Relaxed surfaces of BaMg2Si2O7 (C2/c)

Miller indices refer to the conventional cell with roughly a = 7.2 Å, b = 12.7 Å, c = 13.7 Å, beta = 90.2°. A slab's termination, or an adsorbate's site, needn't be the most stable one. Unless it was free, the lattice is the bulk crystal's, which may come from another functional.

A (110) slab (8 Ba, 16 Mg, 56 O and 16 Si atoms), relaxed in r2SCAN with the first 38 atoms held:
96
Lattice="7.3052 0 0 0.0251 13.7554 0 0 0 28.3957" pbc="T T F"
O 6.667 3.356 11.909
O 4.702 12.156 11.995
O 3.916 1.818 12.151
O 3.887 4.992 12.213
O 6.787 9.654 12.401
Mg 4.989 6.713 12.474
O 6.564 0.779 12.747
Mg 4.888 3.403 12.745
Si 2.436 1.624 12.817
Mg 4.918 10.281 12.755
Ba 0.662 12.063 12.83
Mg 4.697 0.094 12.965
O 4.148 8.407 12.953
Ba 1.044 5.185 13.055
Si 2.564 8.679 13.199
O 2.56 0.154 13.493
O 2.499 10.228 13.693
O 2.007 2.772 13.85
O 5.749 6.023 14.191
O 1.823 7.652 14.204
O 5.565 10.903 14.546
O 5.073 3.447 14.702
O 5.012 13.521 14.902
Si 5.008 4.996 15.197
Ba 6.527 8.49 15.341
O 3.424 5.268 15.443
Mg 2.875 13.581 15.431
Ba 6.909 1.612 15.566
Mg 2.654 3.394 15.641
Si 5.136 12.051 15.579
O 1.008 12.896 15.648
Mg 2.683 10.272 15.65
Mg 2.582 6.962 15.922
O 0.785 4.021 15.995
O 3.685 8.683 16.183
O 3.655 11.857 16.245
O 2.87 1.519 16.401
O 0.904 10.319 16.486
O 1.986 6.209 8.013
O 1.157 10.672 8.513
O 1.181 3.471 8.606
O 1.196 13.469 8.564
Si 1.305 5.063 8.875
Ba 2.591 8.432 9.009
O 7.036 5.384 9.226
Ba 2.904 1.682 9.265
Si 1.365 12.054 9.316
Mg 6.614 13.661 9.309
O 4.75 13.164 9.418
Mg 6.649 10.386 9.469
Mg 6.441 3.574 9.626
O 4.47 3.951 9.788
Mg 6.211 6.884 9.865
O 7.189 8.587 9.924
O 4.75 10.482 9.921
O 6.533 1.63 10.087
O 4.371 6.644 10.329
O 7.31 12.057 10.292
O 2.098 5.168 10.393
O 2.607 12.008 10.396
Si 4.27 11.973 10.398
Si 3.727 5.143 10.575
O 1.401 1.613 11.532
Si 0.142 8.483 11.548
Si 7.059 1.805 11.612
O 1.784 8.505 11.725
O 6.816 7.02 11.837
O 0.756 6.655 16.559
O 5.788 5.17 16.671
Si 0.124 5.192 16.848
Si 0.512 11.87 16.784
O 6.171 12.062 16.864
Si 3.844 8.532 17.821
Si 3.301 1.702 17.997
O 4.965 1.667 18
O 5.474 8.507 18.002
O 0.262 1.618 18.104
O 3.2 7.031 18.066
O 1.039 12.045 18.309
O 2.822 3.193 18.475
O 0.383 5.088 18.472
Mg 1.361 6.791 18.531
O 3.102 9.724 18.607
Mg 1.13 10.101 18.769
Mg 0.923 3.289 18.926
O 2.822 0.511 18.978
Mg 0.957 0.014 19.087
Si 6.207 1.621 19.08
Ba 4.667 11.993 19.13
O 0.535 8.291 19.17
Ba 4.981 5.243 19.387
Si 6.267 8.612 19.521
O 6.376 0.206 19.832
O 6.39 10.204 19.79
O 6.415 3.003 19.883
O 5.585 7.466 20.383

A (112) slab (12 Ba, 24 Mg, 84 O and 24 Si atoms), relaxed in r2SCAN with the first 62 atoms held:
144
Lattice="7.3052 0 0 -0.0956 18.6718 0 0 0 30.4226" pbc="T T F"
O 5.624 8.221 12.214
O 0.67 13.44 12.258
O 4.702 1.987 12.533
O 0.199 10.964 12.501
Ba 6.432 15.695 12.535
O 2.403 18.09 12.489
Ba 3.221 6.207 12.701
Ba 0.662 1.356 13.087
O 6.487 5.576 13.255
O 1.385 8.145 13.299
Ba 4.662 10.539 13.253
O 3.589 15.27 13.287
O 3.118 12.795 13.529
O 5.469 18.014 13.574
Mg 1.301 12.06 13.853
Mg 6.271 7.474 13.957
Mg 2.588 16.803 13.964
Si 3.768 14.038 14.346
Mg 4.722 2.584 14.391
O 1.43 4.69 14.353
Si 7.081 4.769 14.537
O 5.41 13.881 14.511
O 4.402 7.699 14.641
O 0.809 16.274 14.613
O 6.589 3.237 14.691
Si 1.32 8.956 14.708
O 2.061 10.393 14.658
O 2.585 2.273 14.822
O 3.941 4.407 14.951
O 7.041 8.991 15.073
Si 5.04 18.166 15.11
Si 2.461 3.815 15.312
O 0.46 12.989 15.349
O 3.56 17.574 15.472
O 5.012 1.036 15.601
O 1.008 0.072 15.731
Si 6.181 13.024 15.714
O 6.692 5.706 15.809
O 5.44 11.587 15.765
O 3.099 14.282 15.782
O 2.091 8.099 15.912
Si 0.42 17.211 15.886
Mg 2.875 0.724 16.032
Si 3.733 7.943 16.077
O 6.071 17.29 16.07
Mg 4.913 5.177 16.459
Mg 1.23 14.507 16.466
Mg 6.2 9.921 16.569
O 2.032 3.966 16.849
O 4.383 9.186 16.893
O 3.912 6.71 17.136
O 6.116 13.836 17.124
Ba 2.839 11.441 17.169
O 1.014 16.405 17.168
Ba 6.934 1.953 17.335
Ba 4.28 15.773 17.722
O 2.895 1.321 17.89
O 5.098 3.891 17.934
Ba 1.069 6.285 17.888
O -0.003 11.016 17.921
O 6.831 8.54 18.164
O 1.877 13.76 18.208
Ba 2.543 1.541 8.247
Ba 6.632 10.522 8.422
O 0.057 1 8.556
O 2.653 9.866 8.6
O 4.799 12.156 8.831
O 6.599 17.085 8.763
O 1.709 3.628 8.993
Mg 5.069 16.288 9.433
Si -0.054 18.329 9.485
O 4.939 8.886 9.688
Mg 2.654 11.565 9.671
Mg 6.294 1.951 9.847
Si 3.271 9.038 9.832
O 1.56 18.168 9.886
O 4.387 2.04 9.963
Mg 0.978 6.888 10.021
O 0.699 11.874 10.012
Si 4.824 13.132 10.113
O 5.457 14.602 10.061
O 6.286 6.545 10.173
O 2.729 7.574 10.198
O 0.136 8.758 10.312
Si 1.363 3.79 10.534
O 3.277 13.186 10.575
O 3.921 17.318 10.574
Si 5.991 8.059 10.665
O 6.555 0.131 10.863
O 7.198 3.191 10.96
O 1.258 5.301 11.075
O 2.978 10.05 11.123
Si 2.35 17.288 11.059
Si 4.042 2.876 11.33
O 5.7 12.346 11.306
O 1.615 15.899 11.271
O 4.534 4.383 11.35
Mg 6.38 5.01 11.404
Si 0.028 12.203 11.446
O 2.387 2.861 11.478
Mg 1.213 9.441 11.822
Mg 4.765 0.066 11.897
Mg 2.43 14.229 11.926
Mg 2.832 3.243 18.526
Mg 5.071 7.752 18.497
Mg 6.288 12.539 18.601
O 5.21 0.448 18.944
Si 0.168 9.777 18.976
Mg 1.121 16.971 19.019
Si 3.555 0.432 19.093
O 1.801 9.634 19.116
O 2.968 17.597 19.072
O 5.886 6.082 19.152
O 4.523 11.93 19.299
O 6.243 16.68 19.348
Si 5.151 4.692 19.364
O 0.399 0.118 19.463
O 1.042 3.177 19.56
O 3.58 4.662 19.848
O 4.224 8.794 19.848
Si 1.51 13.922 19.757
Si 6.138 18.19 19.888
O 0.06 13.222 20.111
O 4.772 14.406 20.225
O 1.215 15.435 20.25
Si 2.677 8.849 20.31
O 2.044 7.379 20.361
O 6.802 10.106 20.411
Mg 6.523 15.092 20.402
O 3.21 1.269 20.46
O 5.942 3.813 20.537
Mg 1.302 1.358 20.576
Si 4.23 12.943 20.59
O 2.563 13.094 20.735
Mg 4.847 10.416 20.752
Si 0.25 3.652 20.938
Mg 2.432 5.693 20.99
O 5.793 18.352 21.429
O 2.702 9.825 21.592
O 0.903 4.895 21.66
O 4.848 12.115 21.823
O 0.234 2.309 21.867
Ba 0.869 11.458 22.001
Ba 5.053 1.768 22.176

A (11-2) slab (12 Ba, 24 Mg, 84 O and 24 Si atoms), relaxed in r2SCAN:
144
Lattice="7.3052 0 0 0.1458 18.6125 0 0 0 29.5315" pbc="T T F"
O 7.138 11.938 7.857
Ba 0.549 16.436 8.319
Ba 4.452 7.375 8.408
O 4.864 18.42 8.41
O 1.888 7.829 8.512
O 3.142 5.27 8.623
O 6.294 14.43 8.599
O 2.829 2.573 8.684
Si 7.184 13.1 8.937
Mg 3.053 0.77 8.994
Mg 6.356 10.697 9.099
Mg 1.465 5.959 9.243
O 1.394 13.766 9.189
O 5.12 3.674 9.398
Si 3.476 3.853 9.362
Mg 4.735 15.198 9.42
O 6.965 8.962 9.644
O 1.525 18.495 9.602
O 0.351 4.488 9.701
O 4.509 10.668 9.65
Si 1.212 8.488 9.818
O 2.768 15.836 9.792
Si 5.315 18.219 9.932
O 5.829 16.675 10.13
Si 6.145 4.585 10.275
O 5.616 6.117 10.297
O 6.731 12.351 10.343
O 3.884 13.674 10.364
Si 2.398 14.316 10.362
O 2.07 9.755 10.453
O 6.326 0.593 10.569
O 3.858 0.028 10.803
Si 3.7 9.845 10.774
O 2.997 4.014 10.934
O 1.099 7.233 10.861
Si 0.587 0.358 10.953
O 4.307 8.367 10.976
Mg 4.92 12.247 11.152
Mg 2.747 17.219 11.227
Mg 6.298 7.717 11.262
Mg 1.101 3.56 11.373
O 1.152 1.627 11.782
O 6.296 3.93 11.767
O 1.692 14.294 11.809
O 0.967 17.732 12.016
O 3.803 10.801 12.105
Ba 6.548 15.563 12.443
Ba 4.37 2.157 12.461
Ba 3.244 6.328 12.454
Ba 1.007 11.532 12.635
O 3.746 16.269 12.656
O 5.689 12.886 12.898
O 6.595 9.389 12.973
O 1.323 4.519 13.128
O 6.345 6.845 13.128
Mg 6.521 4.928 13.448
Mg 4.811 10.024 13.62
Mg 2.578 14.835 13.564
Mg 1.234 0.712 13.684
O 3.116 0.074 13.87
Si 6.974 8.108 13.93
O 1.316 7.912 14.012
Si 3.88 17.228 13.98
O 4.671 4.439 14.079
O 3.848 8.464 14.276
Si 4.959 12.839 14.343
O 3.384 13.243 14.341
O 5.516 17.326 14.285
O 0.813 15.032 14.429
O 6.126 1.331 14.48
Si 1.452 3.909 14.618
O 1.828 2.351 14.692
O 2.005 10.363 14.839
Si 2.381 8.806 14.913
O 5.013 11.384 15.052
O 3.167 16.296 15.103
O 5.769 14.001 15.247
O 0.596 18.084 15.191
Si 6.326 18.488 15.189
O 7.291 4.251 15.256
O 2.518 4.803 15.52
O 6.468 8.276 15.452
Si 4.165 4.607 15.602
Si 7.405 14.099 15.551
O 0.717 12.64 15.662
Mg 2.6 12.003 15.847
Mg 6.327 2.691 15.911
Mg 1.402 16.492 15.968
Mg 4.618 7.786 16.084
O 4.794 5.869 16.403
O 2.511 8.196 16.403
O 4.544 3.325 16.558
O 5.596 18.441 16.633
Ba 2.826 1.183 16.896
O 0.234 15.058 16.876
Ba 0.59 6.386 17.078
Ba 6.769 10.558 17.07
Ba 4.737 15.764 17.088
O 0.031 1.914 17.427
O 3.013 13.595 17.516
O 2.682 11.088 17.749
O 2.288 17.033 17.723
O 4.843 8.784 17.765
Mg 2.733 9.155 18.159
Mg 4.84 4.998 18.269
Mg 1.232 14.108 18.305
Mg 6.218 0.468 18.379
O 6.832 4.348 18.555
O 0.837 8.7 18.597
Si 3.246 12.356 18.578
O 2.735 5.481 18.671
O 7.281 12.686 18.729
Si 0.134 2.869 18.757
O 4.813 12.122 18.963
O 1.764 2.96 19.079
O 4.407 0.364 19.188
O 5.523 6.597 19.235
Si 1.581 17.011 19.17
O 7.401 17.654 19.167
Si 4.994 8.13 19.257
O 5.456 14.652 19.402
Si 5.969 13.109 19.599
Si 2.622 4.227 19.714
O 1.211 15.492 19.74
O 3.483 8.227 19.83
O 6.63 2.047 19.881
O 4.174 3.753 19.887
O 2.454 12.832 19.93
O 6.018 9.04 20.134
Mg 6.549 16.129 20.112
Si 0.358 8.862 20.17
Mg 2.369 6.756 20.289
O 2.586 17.561 20.342
Mg 4.783 2.018 20.433
Mg 0.781 11.944 20.537
Si 4.101 18.227 20.594
O 1.005 10.141 20.847
O 0.692 7.444 20.909
O 4.991 16.897 20.933
O 1.946 4.885 21.019
Ba 6.686 5.34 21.123
O 6.421 12.907 21.122
Ba 3.431 14.892 21.212
O 4.001 0.777 21.675

A (13-2) slab (16 Ba, 32 Mg, 112 O and 32 Si atoms), relaxed in r2SCAN with the first 78 atoms held:
192
Lattice="12.5831 0 0 0.1138 15.5627 0 0 0 28.1926" pbc="T T F"
Si 2.698 1.447 11.668
O 4.314 1.693 11.722
O 1.812 2.781 11.728
Mg 4.861 3.562 11.86
Si 8.956 9.568 11.927
Mg 11.219 11.351 11.875
O 6.819 3.595 12.03
O 10.232 15.108 12.034
Si 11.241 5.695 12.088
O 4.887 6.665 12.113
O 12.266 4.472 12.239
Ba 4.99 9.493 12.176
Si 5.389 13.37 12.27
O 2.246 5.965 12.397
Ba 1.243 13.668 12.442
Ba 11.454 1.895 12.522
O 10.45 9.598 12.567
Si 7.308 2.192 12.694
O 0.431 11.09 12.726
Ba 7.706 6.07 12.789
O 2.465 0.455 12.931
O 7.81 8.898 12.851
Si 1.456 9.868 12.876
O 5.878 11.967 12.934
Si 3.741 5.995 13.037
Mg 1.478 4.212 13.089
Mg 7.836 12.001 13.104
O 10.885 12.782 13.237
O 8.383 13.87 13.242
Si 9.999 14.116 13.297
O 8.781 2.385 13.448
O 4.042 4.441 13.416
Mg 11.416 8.103 13.37
Mg 4.579 0.686 13.499
O 10.588 6.221 13.492
O 0.774 8.515 13.459
O 5.159 14.354 13.545
O 6.306 1.638 13.836
O 2.765 10.341 13.778
O 0.02 0.071 14.357
O 3.676 6.931 14.415
O 1.282 2.917 14.647
Mg 1.747 1.023 14.693
O 5.667 8.756 14.734
O 8.435 11.05 14.7
O 10.242 14.886 14.745
Mg 7.608 9.168 14.823
O 2.398 12.83 14.776
Si 9.025 3.155 14.896
O 10.64 3.401 14.95
O 8.138 4.489 14.956
Mg 11.187 5.27 15.089
Mg 4.962 13.059 15.104
Si 2.699 11.276 15.155
O 3.861 1.254 15.262
O 0.563 5.304 15.258
Si 4.984 7.403 15.317
O 11.214 8.373 15.341
Ba 11.317 11.201 15.404
O 6.01 6.181 15.467
Si 11.716 15.079 15.499
O 8.573 7.673 15.626
Ba 7.569 15.376 15.67
Ba 5.198 3.604 15.751
O 4.194 11.306 15.795
Si 1.051 3.901 15.922
Ba 1.45 7.778 16.017
O 6.757 12.799 15.954
O 1.553 10.606 16.079
Si 7.783 11.576 16.104
O 8.792 2.163 16.159
O 12.204 13.676 16.163
Mg 7.804 5.92 16.317
Si 10.068 7.703 16.265
Mg 1.58 13.71 16.332
O 2.013 0.016 16.471
Si 3.628 0.262 16.525
O 4.628 14.49 16.465
O 3.436 3.622 8.048
O 0.174 12.061 8.178
O 8.494 7.47 8.273
O 9.995 11.493 8.286
O 1.151 15.137 8.278
O 5.541 5.404 8.414
Mg 1.678 13.374 8.42
O 10.452 0.517 8.522
O 7.712 1.146 8.466
Mg 7.394 5.822 8.556
O 2.549 9.642 8.704
O 3.782 13.515 8.733
Si 8.934 0.264 8.819
Mg 11.207 2.328 8.79
O 11.106 4.391 8.831
Si 4.71 4.053 8.886
Mg 4.76 9.697 8.882
Si 11.388 11.68 9.02
O 0.438 2.046 9.122
Ba 11.06 7.896 9.085
O 6.706 9.446 9.06
O 8.38 4.37 9.243
Ba 4.943 0.385 9.313
O 5.704 2.832 9.28
Mg 1.144 10.793 9.349
Ba 7.785 11.956 9.289
Si 0.923 0.558 9.508
Ba 1.548 4.33 9.489
Si 7.704 8.232 9.463
O 8.884 14.506 9.682
Si 9.867 4.224 9.849
O 1.482 7.335 9.778
Si 2.555 8.503 9.836
O 11.892 10.26 9.805
Mg 7.521 2.666 9.897
O 4.124 8.136 9.918
O 4.695 11.264 9.96
Si 3.7 12.543 10.015
O 2.095 12.248 10.131
O 2.443 0.679 10.234
Mg 5.038 6.4 10.17
O 6.924 7.036 10.239
O 9.916 2.664 10.336
O 11.293 12.685 10.335
Mg 11.019 14.599 10.271
O 4.15 4.63 10.371
O 8.937 8.775 10.469
O 12.671 15.535 10.715
O 9.963 5.304 11.115
O 6.428 13.906 11.135
O 7.495 1.21 11.411
O 2.142 9.251 11.409
O 11.851 7.089 11.517
O 3.941 13.26 11.497
Mg 8.085 14.903 11.528
O 8.651 11.13 11.587
Mg 1.146 7.347 11.748
Mg 5.294 9.924 16.444
O 10.372 6.141 16.606
Mg 10.938 2.369 16.665
O 2.499 4.011 16.696
O 7.173 10.182 16.675
O 11.414 0.498 16.782
O 4.298 8.02 16.784
O 12.595 3.365 17.058
O 9.061 11.967 17.078
O 6.352 1.736 17.478
O 10.087 8.496 17.724
O 2.29 12.642 17.821
Mg 8.005 2.672 17.922
O 7.731 4.586 17.857
O 9.107 14.607 17.856
O 3.884 1.03 17.959
O 12.1 10.236 17.954
Mg 1.402 10.871 18.022
O 4.346 5.023 18.061
Si 2.741 4.728 18.177
O 1.745 6.007 18.232
O 2.316 9.135 18.274
Si 9.157 13.047 18.344
Mg 11.502 14.605 18.295
O 7.132 7.011 18.388
Si 3.886 8.768 18.356
O 4.959 9.936 18.415
O 10.139 2.765 18.51
Si 5.403 1.15 18.684
Si 11.32 9.039 18.73
Ba 4.892 12.941 18.703
Mg 5.296 6.478 18.843
Ba 1.384 1.323 18.88
Ba 11.238 5.315 18.903
O 10.643 12.901 18.95
O 0.736 14.439 18.913
O 12.318 7.825 19.133
Ba 7.963 9.375 19.108
O 6.003 15.225 19.071
Si 7.636 5.591 19.173
Mg 1.681 7.574 19.311
Si 1.73 13.218 19.307
Si 9.976 1.445 19.374
O 7.918 12.88 19.361
Mg 7.816 14.943 19.403
O 2.658 3.756 19.46
O 3.892 7.629 19.488
Mg 11.63 11.449 19.637
O 11.197 0.563 19.726
O 8.458 1.191 19.671
Mg 4.763 3.897 19.772
O 0.899 11.867 19.778
O 5.29 2.134 19.915
O 9.029 5.778 19.907
O 10.529 9.801 19.92
O 6.266 5.21 20.015
O 3.005 13.649 20.145

A (130) slab (12 Ba, 24 Mg, 84 O and 24 Si atoms), relaxed in r2SCAN with the first 56 atoms held:
144
Lattice="12.5831 0 0 0.0437 13.7553 0 0 0 28.5595" pbc="T T F"
O 0.563 3.38 11.916
O 3.915 12.09 12.308
O 6.39 12.931 12.316
O 0.431 9.678 12.396
O 6.01 4.057 12.512
O 0.05 0.804 12.592
O 2.525 1.645 12.599
Si 4.984 5.207 12.953
O 2.765 8.522 12.973
O 5.878 10.355 12.992
Mg 7.804 3.427 13.14
O 5.667 6.674 13.073
Si 5.389 11.905 13.064
Mg 8.117 13.614 13.06
Mg 7.836 10.305 13.157
Mg 7.608 6.996 13.345
O 8.573 5.3 13.352
O 11.214 6.051 13.43
Ba 1.243 12.087 13.355
O 10.369 3.476 13.537
O 10.885 10.932 13.641
Ba 1.45 5.209 13.747
O 10.232 13.551 13.67
O 7.608 1.553 13.908
Si 10.068 5.026 13.931
O 8.435 8.716 14.121
Si 2.768 1.646 14.24
O 8.383 11.89 14.157
Si 9.999 12.082 14.32
O 4.384 1.838 14.403
O 4.332 5.012 14.439
Si 2.699 8.702 14.628
O 5.159 12.175 14.651
Ba 11.317 8.519 14.813
O 2.535 0.177 14.889
O 1.882 2.796 14.919
O 2.398 10.252 15.023
O 1.553 7.677 15.13
Ba 11.524 1.641 15.205
Mg 5.159 6.732 15.215
O 4.194 8.428 15.207
Mg 4.931 3.423 15.402
Mg 4.962 10.301 15.419
Mg 4.65 0.115 15.5
Si 7.378 1.823 15.496
O 7.1 7.054 15.486
O 6.889 3.373 15.568
O 10.002 5.206 15.587
Si 7.783 8.521 15.607
O 6.757 9.671 16.048
O 10.242 12.083 15.96
O 0.134 12.924 15.968
O 6.376 0.797 16.244
O 12.336 4.05 16.164
O 8.852 1.639 16.252
O 12.204 10.348 16.644
Ba 11.083 1.989 8.167
O 10.125 4.713 8.208
O 0.383 13.338 8.781
O 8.727 1.823 8.977
O 12.503 3.943 9.051
O 0.347 10.625 9.088
Si 11.315 5.057 9.222
Mg 2.075 0.22 9.409
O 11.983 6.539 9.415
Mg 2.119 10.156 9.537
O 2.488 5.482 9.648
Ba 7.936 4.66 9.66
Si 0.252 12.068 9.75
Mg 1.657 3.646 9.906
O 5.237 5.842 9.872
Mg 1.217 6.83 9.876
O 3.928 10.715 9.966
O 3.919 13.494 9.956
O 3.805 3.397 10.095
O 1.387 1.7 10.279
Si 3.933 5 10.267
Si 8.984 1.59 10.546
O 2.105 8.519 10.466
O 1.85 12.13 10.597
O 10.645 1.819 10.749
Si 3.587 12.11 10.685
O 10.61 4.934 10.755
O 11.761 12.15 10.972
Ba 4.948 8.332 11.158
O 8.871 0.149 11.269
O 8.126 2.735 11.333
O 7.921 7.623 11.381
Si 9.084 8.666 11.362
Ba 5.224 1.617 11.542
Mg 11.432 6.571 11.497
O 10.619 8.358 11.469
O 8.869 10.212 11.478
Mg 11.166 3.376 11.748
Mg 10.882 0.081 11.793
Mg 11.239 10.388 11.771
Si 1.057 1.831 11.86
O 3.691 5.318 11.944
O 0.742 7.021 11.91
Si 1.434 8.488 11.98
Si 11.333 5.24 16.579
O 12.024 6.707 16.65
O 9.075 8.41 16.616
Si 11.71 11.898 16.699
Mg 1.528 3.341 16.789
Mg 1.6 10.352 16.811
Mg 1.885 13.647 16.766
Ba 7.543 12.111 17.018
O 3.897 3.516 17.082
O 2.148 5.37 17.09
Mg 1.335 7.157 17.062
Si 3.683 5.062 17.197
O 4.846 6.105 17.179
O 4.641 10.993 17.227
O 3.896 13.579 17.29
Ba 7.819 5.396 17.402
O 1.006 1.578 17.588
O 2.157 8.795 17.805
O 2.122 11.91 17.811
Si 9.18 1.619 17.875
O 10.917 1.598 17.962
Si 3.783 12.139 18.014
O 10.662 5.209 18.094
Si 8.834 8.728 18.292
O 11.38 12.028 18.28
O 8.962 10.331 18.465
O 8.848 0.234 18.604
O 8.839 3.013 18.593
Mg 11.55 6.898 18.684
O 7.53 7.886 18.687
Mg 11.11 10.082 18.653
Si 12.515 1.66 18.809
O 10.279 8.246 18.911
Ba 4.831 9.068 18.899
Mg 10.648 3.572 19.022
O 0.784 7.189 19.144
Mg 10.692 13.508 19.15
Si 1.452 8.672 19.337
O 12.42 3.104 19.472
O 0.263 9.785 19.508
O 4.04 11.905 19.582
O 12.384 0.39 19.778
O 2.642 9.015 20.352
Ba 1.684 11.739 20.392

A (11-2) slab (12 Ba, 24 Mg, 84 O and 24 Si atoms), relaxed in r2SCAN with the first 60 atoms held:
144
Lattice="7.3052 0 0 0.1458 18.6125 0 0 0 30.2982" pbc="T T F"
O 6.152 3.905 12.174
O 0.964 1.6 12.255
O 1.823 14.149 12.279
Ba 6.527 15.535 12.549
O 3.887 10.843 12.609
Ba 3.196 6.38 12.716
Ba 4.23 2.096 12.933
O 3.685 16.246 13.04
Ba 1.044 11.554 13.099
O 6.462 6.876 13.394
O 5.749 12.94 13.37
O 1.274 4.571 13.475
O 6.667 9.432 13.491
Mg 6.442 4.973 13.824
Mg 2.582 14.802 14.01
Mg 1.18 0.732 14.083
Mg 4.888 10.032 14.076
O 3.049 0.031 14.246
Si 7.056 8.081 14.311
O 4.575 4.615 14.447
O 1.405 7.891 14.374
Si 3.864 17.191 14.361
O 5.506 17.342 14.532
O 3.916 8.462 14.709
O 6.066 1.328 14.81
Si 5.008 12.863 14.805
O 3.424 13.229 14.803
O 0.766 15.059 14.771
O 1.827 2.401 14.982
Si 1.398 3.946 14.967
Si 2.436 8.769 15.331
O 2.007 10.313 15.317
O 5.073 11.387 15.488
O 3.214 16.268 15.527
O 0.556 18.098 15.495
Si 6.277 18.465 15.493
O 7.223 4.253 15.589
O 5.779 13.985 15.766
O 2.429 4.823 15.924
O 6.564 8.099 15.851
Si 0.116 14.136 15.937
Si 4.083 4.633 15.987
O 0.785 12.684 16.052
Mg 6.251 2.683 16.223
Mg 2.654 11.982 16.215
Mg 1.397 16.525 16.288
Mg 4.697 7.742 16.475
O 4.472 3.282 16.807
O 2.56 8.143 16.823
O 4.677 5.838 16.904
O 5.536 18.387 16.928
Ba 2.789 1.161 17.199
O 0.294 15.081 17.259
Ba 6.909 10.619 17.365
Ba 0.637 6.334 17.582
O 7.252 1.872 17.689
Ba 4.757 15.792 17.749
O 2.87 11.115 18.044
O 2.156 17.178 18.019
O 4.987 8.81 18.124
Ba 2.442 11.042 8.262
O 7.232 11.74 8.427
Ba 6.861 2.08 8.559
O 2.913 5.098 8.594
O 1.712 8.806 8.658
O 4.832 0.295 8.844
O 2.598 2.496 8.766
Mg 2.897 0.755 9.335
O 6.408 14.253 9.283
Si 3.238 3.803 9.46
Si 7.247 12.937 9.546
Mg 1.468 5.636 9.675
Mg 6.242 10.537 9.651
Mg 4.77 15.128 9.731
O 1.033 0.353 9.813
O 4.883 3.54 9.784
O 1.573 13.239 9.776
O 0.033 4.299 9.963
O 4.348 10.653 10.064
O 2.753 15.652 10.15
Si 1.22 8.597 10.159
Si 5.18 18.291 10.324
O 6.956 8.954 10.355
O 5.51 16.738 10.461
Si 5.877 4.547 10.687
O 5.365 6.029 10.79
O 1.382 7.136 10.831
O 3.997 13.598 10.768
Si 2.48 14.181 10.799
O 6.733 12.104 10.877
O 2.616 4.068 10.98
O 3.604 0.031 11.06
O 2.049 9.768 11.068
O 6.137 0.598 11.157
Si 0.467 0.356 11.329
Si 3.684 9.84 11.326
Mg 2.728 17.031 11.537
Mg 6.102 7.655 11.555
O 4.318 8.438 11.646
Mg 4.965 12.256 11.703
Mg 0.908 3.532 11.83
O 0.957 17.63 12.172
O 3.022 13.697 18.127
Mg 2.926 9.182 18.468
Mg 6.174 0.458 18.595
O 6.821 4.277 18.652
Mg 5.037 5.06 18.743
Mg 1.251 14.296 18.761
Si 0.15 2.875 18.973
Si 3.367 12.358 18.969
O 5.002 12.117 19.142
O 1.785 2.946 19.231
O 0.229 12.684 19.238
O 1.218 8.647 19.319
O 4.406 0.61 19.421
O 2.452 5.579 19.468
O 5.774 6.686 19.508
Si 1.5 17.146 19.499
O 7.288 17.729 19.53
Si 5.262 8.168 19.612
O 5.775 14.589 19.837
O 4.183 3.76 19.943
Si 6.105 13.036 19.974
Si 2.614 4.118 20.139
O 1.227 15.675 20.148
O 6.791 2.062 20.234
O 3.801 8.416 20.335
O 6.256 9.175 20.515
O 2.8 12.362 20.485
O 2.406 18.088 20.522
Mg 4.897 2.177 20.647
Mg 2.366 7.079 20.623
Mg 6.514 16.199 20.567
Si 0.596 8.911 20.838
Si 4.038 18.391 20.752
Mg 0.937 11.96 20.963
O 4.877 17.074 21.015
O 1.236 10.219 21.532
O 6.307 12.419 21.454
O 2.122 3.909 21.64
O 0.921 7.616 21.705
Ba 4.277 10.635 21.739
O 3.907 0.974 21.871
Ba 1.392 1.673 22.036
